Relaxed structures from a DFT study of Te on As's site at the As core of the 90° Shockley partial in GaAs (F-43m)

They can include metastable forms and reference structures, such as a clean host or a free molecule. Learned potentials proposed many of the starting structures, and made any amorphous part.

The defect in the dipole's cell (As287Ga288Te, charge +1), relaxed in r2SCAN:
576
Lattice="19.6274 -19.6999 0.0151 21.968 19.6999 -0.0305 0 0 16.0337" pbc="T T T"
As 20.431 -16.824 0.01
Ga 22.724 -15.997 0.01
As 15.682 -13.529 0.01
As 22.624 -13.541 0.007
Ga 18.005 -12.709 0.011
As 10.988 -10.248 0.021
As 17.972 -10.25 0.008
Ga 20.292 -9.436 0.006
As 20.326 -6.978 0.006
As 27.199 -6.993 -0.001
Ga 22.642 -6.157 0.002
Ga 29.501 -6.202 0.018
Ga 8.609 -6.108 0.016
Ga 15.709 -6.14 0
As 8.509 -3.654 0.016
As 22.764 -3.697 0
As 29.559 -3.744 0.012
Ga 3.815 -2.857 0.012
Ga 18.193 -2.874 0
Ga 25.083 -2.87 -0.007
As 18.534 -0.429 -0.001
Ga 1.105 0.419 0.021
As 35.445 2.831 0.003
As 21.141 2.861 -0.007
Ga 16.638 3.743 -0.003
Ga 37.758 3.714 -0.012
As 30.607 6.108 0.029
As 16.704 6.182 0.004
Ga 25.93 6.966 0.007
Ga 32.945 6.964 -0.001
As 12.127 9.408 -0.013
As 18.978 9.43 -0.01
Ga 14.419 10.206 0.024
Ga 28.311 10.271 -0.001
As 28.256 12.733 -0.008
As 21.271 12.768 -0.024
Ga 16.674 13.471 -0.016
As 23.474 16.007 -0.023
Ga 18.841 16.807 -0.021
As 3.447 -0.411 0.077
Ga 7.912 0.401 0.056
Ga 30.589 3.621 0.086
As 14.396 12.644 0.067
Ga 31.867 -3.015 0.215
Ga 13.889 0.614 0.268
As 32.426 -0.625 0.724
Ga 11.645 0.608 1.302
As 34.719 -0.613 1.741
Ga 12.187 -6.047 1.943
As 12.245 -3.566 1.851
As 28.79 -0.476 1.949
Ga 24.328 0.414 1.932
As 10.97 2.929 1.894
Ga 8.703 7.007 1.944
As 16.982 -16.813 2.011
Ga 19.288 -15.983 2.015
As 19.172 -13.532 2.012
As 26.046 -13.508 1.988
Ga 14.476 -12.741 2.016
Ga 21.478 -12.716 2.009
As 14.471 -10.26 2.009
As 21.441 -10.262 2.007
As 28.303 -10.261 1.988
Ga 30.609 -9.511 2.001
Ga 9.831 -9.381 2.03
Ga 16.807 -9.433 2.014
Ga 23.742 -9.437 2.006
As 30.601 -7.083 2.007
As 16.844 -6.965 2.019
As 23.769 -6.984 2.005
As 9.836 -6.892 2.016
Ga 19.181 -6.156 2.012
Ga 26.072 -6.179 2.001
As 5.034 -3.651 2.026
As 19.308 -3.696 2.016
As 26.166 -3.721 1.998
Ga 35.099 -3.031 2.008
Ga 21.644 -2.865 2.001
Ga 28.467 -2.934 2.013
Ga 14.688 -2.813 1.978
As 21.973 -0.416 1.984
Ga 17.497 0.396 2.031
Ga 39.27 0.436 1.971
As 4.239 2.872 1.999
As 17.703 2.854 2.003
As 24.64 2.864 1.987
Ga 34.157 3.579 2.008
Ga 20.004 3.66 2.003
Ga 27.013 3.66 1.997
Ga 6.494 3.752 1.96
Ga 13.211 3.817 1.968
As 20.087 6.122 2.002
As 27.102 6.133 2
As 34.104 6.078 1.995
As 13.268 6.236 2.001
Ga 22.43 6.753 2.003
Ga 29.451 6.948 2.041
Ga 15.569 6.982 2.01
As 15.572 9.418 2.025
Te 22.472 9.445 2.001
As 29.475 9.436 2.014
Ga 17.85 10.257 2.007
Ga 25.004 10.354 2
As 17.816 12.697 2.006
As 24.778 12.779 1.995
Ga 20.092 13.536 1.996
Ga 27.11 13.598 2.001
As 20.001 15.986 1.984
Ga 22.283 16.822 1.98
As 21.956 19.276 1.985
Ga 32.883 -6.301 2.115
Ga 7.358 -2.78 2.063
As 15.208 -0.404 2.059
Ga 4.651 0.425 2.065
As 31.709 2.774 2.138
As 32.85 -3.871 2.239
As 7.035 -0.332 2.202
Ga 31.032 0.399 2.454
As 11.757 -0.36 3.632
Ga 11.2 -2.748 3.913
As 38.071 -0.424 3.914
Ga 27.645 0.402 3.903
Ga 35.688 0.42 3.879
Ga 9.859 3.799 3.924
As 9.845 6.231 3.941
As 20.44 -16.823 4.017
Ga 22.733 -15.995 4.021
As 15.678 -13.541 4.015
As 22.62 -13.546 4.014
Ga 18.003 -12.718 4.014
Ga 24.911 -12.725 4.007
As 10.989 -10.258 4.027
As 17.974 -10.26 4.013
As 24.865 -10.279 4.007
Ga 27.158 -9.482 3.997
Ga 13.313 -9.384 4.005
Ga 20.293 -9.443 4.011
As 20.329 -6.986 4.01
As 27.156 -7.048 4.005
As 13.329 -6.896 3.983
Ga 29.463 -6.336 4.011
Ga 22.641 -6.159 4.007
Ga 15.686 -6.11 4.021
Ga 8.688 -5.992 4.028
As 29.458 -3.92 4.001
As 36.23 -3.763 4.032
As 22.761 -3.703 4.003
As 15.781 -3.644 4.03
As 8.706 -3.487 4.032
Ga 3.789 -2.87 4.021
Ga 18.163 -2.855 4.018
Ga 25.074 -2.882 3.998
As 3.443 -0.419 4.017
As 25.348 -0.428 3.974
Ga 1.126 0.424 3.995
Ga 14.055 0.392 4.047
Ga 20.872 0.407 4.023
As 28.151 2.827 4.026
As 14.283 2.867 3.956
As 21.154 2.862 4.005
As 35.415 2.862 3.996
As 7.575 2.998 3.989
Ga 16.576 3.676 4.004
Ga 23.492 3.666 4.007
Ga 37.755 3.703 3.978
As 16.674 6.134 4.013
As 23.615 6.134 4.031
Ga 18.972 6.947 4.024
Ga 12.134 7.014 4.003
Ga 25.945 6.978 3.997
Ga 32.947 6.95 4.009
As 12.123 9.442 4.009
As 18.964 9.406 4.018
As 26.007 9.454 4.032
Ga 14.428 10.195 4.039
Ga 28.34 10.312 4.021
As 21.262 12.753 4.013
As 28.317 12.794 4.002
Ga 16.675 13.489 4.025
Ga 23.582 13.545 4.013
As 23.456 15.994 3.987
Ga 18.843 16.826 3.981
As 18.524 -0.412 4.075
Ga 30.573 3.613 4.133
As 30.602 6.1 4.074
As 14.414 12.624 4.079
Ga 31.665 -3.043 4.243
Ga 21.197 10.328 4.189
Ga 8.072 0.611 4.289
As 31.152 -0.638 4.771
Ga 10.31 0.598 5.327
As 28.85 -0.624 5.763
As 34.774 -0.476 5.927
Ga 39.248 0.424 5.928
As 10.94 2.921 5.905
As 16.959 -16.822 6.016
Ga 19.273 -15.995 6.02
As 19.162 -13.541 6.021
As 26.044 -13.506 6.025
Ga 14.513 -12.698 6.019
Ga 21.471 -12.725 6.02
As 21.432 -10.27 6.018
As 28.306 -10.263 6.001
As 14.489 -10.232 6.006
Ga 30.604 -9.485 6.03
Ga 9.834 -9.386 6.034
Ga 16.822 -9.424 6.015
Ga 23.733 -9.448 6.009
As 30.599 -7.055 6.039
As 16.858 -6.965 6.01
As 23.755 -6.998 6.013
As 9.835 -6.897 6.03
Ga 19.191 -6.156 6.013
Ga 26.058 -6.208 6.011
Ga 12.184 -6.049 6.008
As 26.126 -3.761 6.011
As 5.003 -3.693 6.016
As 19.318 -3.701 6.009
As 12.233 -3.563 6.006
Ga 28.423 -3.029 5.986
Ga 21.653 -2.871 6.01
Ga 35.072 -2.939 6.019
Ga 7.312 -2.806 6.014
As 21.989 -0.424 6.019
Ga 24.307 0.423 6.002
As 4.234 2.877 6.013
As 17.693 2.86 6.012
As 24.627 2.868 6.019
Ga 13.229 3.709 5.97
Ga 20.009 3.672 6.007
Ga 26.98 3.694 6.003
Ga 34.235 3.695 6.038
Ga 6.5 3.755 6.019
As 20.116 6.136 6.018
As 13.252 6.159 5.991
As 27.082 6.159 6.017
As 34.157 6.157 6.012
Ga 8.708 6.998 5.962
Ga 15.547 6.954 6.021
Ga 22.419 6.962 6.016
Ga 29.429 6.975 6.05
As 15.553 9.397 6.044
As 22.479 9.427 6.045
As 29.474 9.453 6.032
Ga 17.835 10.226 6.032
Ga 24.791 10.277 6.016
As 17.83 12.672 6.013
As 24.757 12.728 6.008
Ga 20.097 13.557 6.023
Ga 27.079 13.557 6
As 19.999 16.006 5.995
Ga 22.286 16.834 5.993
As 21.974 19.29 5.965
Ga 32.891 -6.289 6.094
Ga 14.645 -2.782 6.056
As 6.751 -0.399 6.094
Ga 4.471 0.416 6.056
Ga 17.325 0.412 6.072
As 32.863 -3.856 6.173
As 14.932 -0.333 6.197
As 31.908 2.828 6.152
Ga 32.547 0.445 6.46
As 10.2 -0.388 7.636
Ga 10.82 -2.773 7.913
As 25.509 -0.429 7.942
Ga 27.899 0.416 7.898
Ga 35.925 0.397 7.883
Ga 9.873 3.768 7.925
As 20.431 -16.824 8.027
Ga 22.724 -15.997 8.027
As 15.682 -13.529 8.027
As 22.624 -13.541 8.024
Ga 18.005 -12.709 8.028
Ga 24.906 -12.682 8.016
As 10.989 -10.248 8.041
As 17.973 -10.25 8.024
As 24.877 -10.239 8.016
Ga 13.323 -9.412 8.016
Ga 20.293 -9.436 8.022
Ga 27.18 -9.442 8.004
As 20.326 -6.978 8.023
As 27.199 -6.994 8.016
As 13.36 -6.941 7.991
Ga 22.643 -6.157 8.019
Ga 29.5 -6.203 8.035
Ga 8.604 -6.11 8.035
Ga 15.709 -6.14 8.017
As 36.222 -3.789 8.006
As 8.507 -3.656 8.034
As 15.835 -3.684 8.012
As 22.765 -3.697 8.018
As 29.559 -3.744 8.029
Ga 3.812 -2.86 8.032
Ga 18.193 -2.872 8.017
Ga 25.083 -2.871 8.011
As 18.535 -0.427 8.017
As 38.221 -0.428 7.967
Ga 1.105 0.419 8.039
Ga 20.854 0.414 8.001
As 35.444 2.832 8.02
As 7.63 2.877 7.999
As 21.142 2.865 8.014
As 28.187 2.857 7.985
As 14.358 2.998 8.007
Ga 16.639 3.746 8.017
Ga 23.471 3.7 8.012
Ga 37.758 3.715 8.004
As 30.604 6.108 8.049
As 9.838 6.201 7.961
As 16.705 6.182 8.023
As 23.584 6.159 8.017
Ga 12.134 6.976 7.992
Ga 18.994 6.99 8.022
Ga 25.913 6.978 8.02
Ga 32.943 6.964 8.017
As 12.123 9.408 8.005
As 19.016 9.438 8.022
As 25.952 9.439 8.018
Ga 14.413 10.206 8.048
Ga 21.308 10.273 8.034
Ga 28.28 10.269 8.029
As 21.277 12.727 8.011
As 28.252 12.73 8.013
Ga 16.676 13.47 8.011
Ga 23.579 13.554 8.011
As 23.472 16.006 7.996
Ga 18.839 16.812 8.002
As 3.446 -0.413 8.094
Ga 7.91 0.398 8.075
Ga 30.588 3.622 8.103
As 14.396 12.645 8.086
Ga 31.867 -3.014 8.232
Ga 13.889 0.615 8.285
As 32.426 -0.625 8.74
Ga 11.645 0.607 9.319
As 34.718 -0.612 9.758
As 12.245 -3.566 9.868
Ga 24.327 0.42 9.948
As 10.969 2.928 9.911
As 16.982 -16.811 10.028
Ga 19.289 -15.982 10.032
As 19.172 -13.532 10.029
As 26.045 -13.509 10.005
Ga 14.476 -12.741 10.033
Ga 21.479 -12.716 10.026
As 14.473 -10.26 10.026
As 21.441 -10.262 10.024
As 28.3 -10.262 10.005
Ga 30.605 -9.51 10.018
Ga 9.824 -9.382 10.046
Ga 16.808 -9.432 10.031
Ga 23.742 -9.437 10.023
As 30.6 -7.083 10.024
As 16.844 -6.965 10.036
As 23.769 -6.985 10.022
As 9.834 -6.892 10.033
Ga 19.181 -6.155 10.028
Ga 26.073 -6.18 10.018
Ga 12.186 -6.047 9.96
As 5.026 -3.665 10.043
As 19.308 -3.695 10.033
As 26.167 -3.724 10.015
Ga 35.098 -3.03 10.025
Ga 21.644 -2.864 10.018
Ga 28.467 -2.934 10.03
Ga 14.689 -2.81 9.995
As 28.791 -0.476 9.966
As 21.974 -0.414 10.001
Ga 17.501 0.406 10.047
Ga 39.27 0.439 9.988
As 4.238 2.871 10.015
As 17.716 2.865 10.02
As 24.638 2.87 10.004
Ga 34.156 3.579 10.025
Ga 20.016 3.692 10.02
Ga 27.009 3.67 10.014
Ga 6.493 3.751 9.976
Ga 13.211 3.816 9.985
As 27.09 6.141 10.017
As 34.104 6.078 10.012
As 13.266 6.235 10.018
As 20.126 6.15 10.019
Ga 8.702 7.007 9.961
Ga 15.567 6.983 10.026
Ga 22.431 6.983 10.019
As 15.572 9.419 10.042
As 22.475 9.443 10.018
As 29.468 9.436 10.031
Ga 17.857 10.244 10.024
Ga 24.788 10.279 10.018
As 17.825 12.691 10.023
As 24.763 12.737 10.012
Ga 20.106 13.533 10.013
Ga 27.083 13.577 10.018
As 20 15.985 10
Ga 22.28 16.825 9.997
As 21.955 19.278 10.002
Ga 32.881 -6.301 10.132
Ga 7.35 -2.788 10.08
As 15.212 -0.4 10.076
Ga 4.649 0.425 10.082
Ga 29.439 6.949 10.058
As 7.031 -0.337 10.219
As 31.709 2.774 10.155
As 32.849 -3.87 10.256
Ga 31.032 0.399 10.471
As 11.757 -0.361 11.649
Ga 11.198 -2.749 11.929
As 38.07 -0.421 11.929
Ga 27.645 0.404 11.919
Ga 35.687 0.421 11.895
Ga 9.857 3.798 11.94
As 20.44 -16.822 12.034
Ga 22.733 -15.995 12.037
As 15.678 -13.54 12.032
As 22.619 -13.546 12.031
Ga 18.003 -12.718 12.031
Ga 24.91 -12.725 12.024
As 10.99 -10.258 12.04
As 17.975 -10.26 12.03
As 24.864 -10.279 12.025
Ga 27.157 -9.482 12.015
Ga 13.314 -9.383 12.021
Ga 20.294 -9.443 12.028
As 20.33 -6.986 12.027
As 27.156 -7.049 12.022
As 13.329 -6.896 11.999
Ga 29.463 -6.336 12.028
Ga 22.642 -6.159 12.023
Ga 15.686 -6.109 12.037
Ga 8.682 -5.994 12.043
As 29.457 -3.92 12.018
As 36.23 -3.763 12.047
As 22.761 -3.703 12.019
As 15.781 -3.643 12.046
As 8.704 -3.489 12.047
Ga 3.786 -2.872 12.034
Ga 18.163 -2.853 12.034
Ga 25.074 -2.883 12.013
As 3.443 -0.42 12.034
As 25.349 -0.43 11.986
Ga 1.127 0.425 12.011
Ga 20.873 0.413 12.038
As 28.151 2.829 12.04
As 14.284 2.867 11.972
As 21.155 2.866 12.018
As 35.415 2.863 12.013
As 7.574 2.996 12.005
Ga 16.577 3.678 12.017
Ga 23.485 3.696 12.01
Ga 37.755 3.703 11.995
As 16.676 6.135 12.027
As 9.844 6.23 11.958
As 23.598 6.161 12.015
Ga 32.945 6.95 12.025
Ga 12.132 7.014 12.019
Ga 18.97 6.96 12.015
Ga 25.927 6.99 12.018
As 12.119 9.441 12.024
As 19.003 9.413 12.02
As 25.975 9.46 12.015
Ga 14.423 10.195 12.049
Ga 21.296 10.258 11.998
Ga 28.309 10.309 12.025
As 21.267 12.713 12.013
As 28.312 12.791 12.014
Ga 16.676 13.488 12.032
Ga 23.568 13.543 12.006
As 23.455 15.993 12.002
Ga 18.841 16.831 11.991
As 18.525 -0.409 12.091
Ga 14.055 0.393 12.063
Ga 30.572 3.614 12.149
As 30.599 6.1 12.088
As 14.414 12.624 12.094
Ga 31.664 -3.042 12.26
Ga 8.071 0.608 12.304
As 31.152 -0.638 12.788
Ga 10.31 0.597 13.342
As 28.849 -0.623 13.778
As 34.774 -0.476 13.944
Ga 39.247 0.424 13.944
As 10.939 2.921 13.921
As 16.959 -16.822 14.033
Ga 19.273 -15.995 14.037
As 19.162 -13.541 14.039
As 26.044 -13.506 14.042
Ga 14.513 -12.698 14.035
Ga 21.471 -12.725 14.037
As 21.432 -10.27 14.035
As 28.306 -10.263 14.019
As 14.489 -10.232 14.022
Ga 30.604 -9.485 14.046
Ga 9.834 -9.386 14.043
Ga 16.822 -9.424 14.032
Ga 23.733 -9.448 14.027
As 16.858 -6.965 14.026
As 23.755 -6.998 14.03
As 9.835 -6.897 14.044
Ga 19.191 -6.156 14.029
Ga 26.058 -6.208 14.028
Ga 12.184 -6.048 14.024
As 26.126 -3.761 14.027
As 5.003 -3.693 14.03
As 19.318 -3.701 14.025
As 12.233 -3.563 14.021
Ga 28.423 -3.029 14.002
Ga 21.653 -2.871 14.025
Ga 35.072 -2.939 14.033
Ga 7.312 -2.806 14.03
As 21.989 -0.424 14.032
Ga 24.307 0.423 14.01
As 4.235 2.877 14.03
As 17.693 2.86 14.027
As 24.628 2.868 14.015
Ga 13.229 3.709 13.985
Ga 20.009 3.672 14.018
Ga 26.98 3.695 14.018
Ga 6.5 3.755 14.034
As 20.116 6.136 14.016
As 13.252 6.159 14.006
As 27.082 6.159 14.027
As 34.157 6.157 14.027
Ga 8.708 6.998 13.979
Ga 15.547 6.954 14.03
Ga 22.419 6.963 14.01
As 15.554 9.397 14.049
As 22.479 9.428 13.984
As 29.474 9.452 14.029
Ga 17.835 10.226 14.007
Ga 24.791 10.277 14.01
As 17.83 12.672 14.023
As 24.757 12.728 14.006
Ga 20.097 13.557 13.997
Ga 27.079 13.557 14.011
As 19.999 16.006 14
Ga 22.286 16.834 14.003
As 21.973 19.29 13.981
As 30.599 -7.055 14.055
Ga 32.891 -6.29 14.108
Ga 14.645 -2.782 14.072
As 6.751 -0.399 14.111
Ga 4.471 0.416 14.071
Ga 17.325 0.412 14.087
Ga 34.235 3.695 14.055
Ga 29.428 6.975 14.065
As 32.863 -3.856 14.19
As 14.932 -0.333 14.213
As 31.908 2.827 14.169
Ga 32.547 0.445 14.477
As 10.201 -0.387 15.652
Ga 21.21 10.344 15.844
Ga 10.822 -2.772 15.929
Ga 27.899 0.414 15.913
Ga 35.926 0.395 15.899
Ga 9.874 3.769 15.941
Ga 24.906 -12.682 16.033
As 24.878 -10.239 16.033
Ga 13.322 -9.412 16.031
Ga 27.18 -9.441 16.022
As 13.36 -6.941 16.007
As 36.222 -3.789 16.021
As 15.834 -3.685 16.028
As 25.508 -0.427 15.954
As 38.223 -0.431 15.982
Ga 20.854 0.409 16.016
As 7.63 2.879 16.015
As 28.188 2.855 15.999
As 14.357 2.998 16.023
Ga 23.478 3.671 16.015
As 23.6 6.132 16.001
As 9.84 6.202 15.978
Ga 12.136 6.977 16.008
Ga 18.996 6.977 16.013
As 25.984 9.433 16.001
Ga 23.593 13.557 16.004
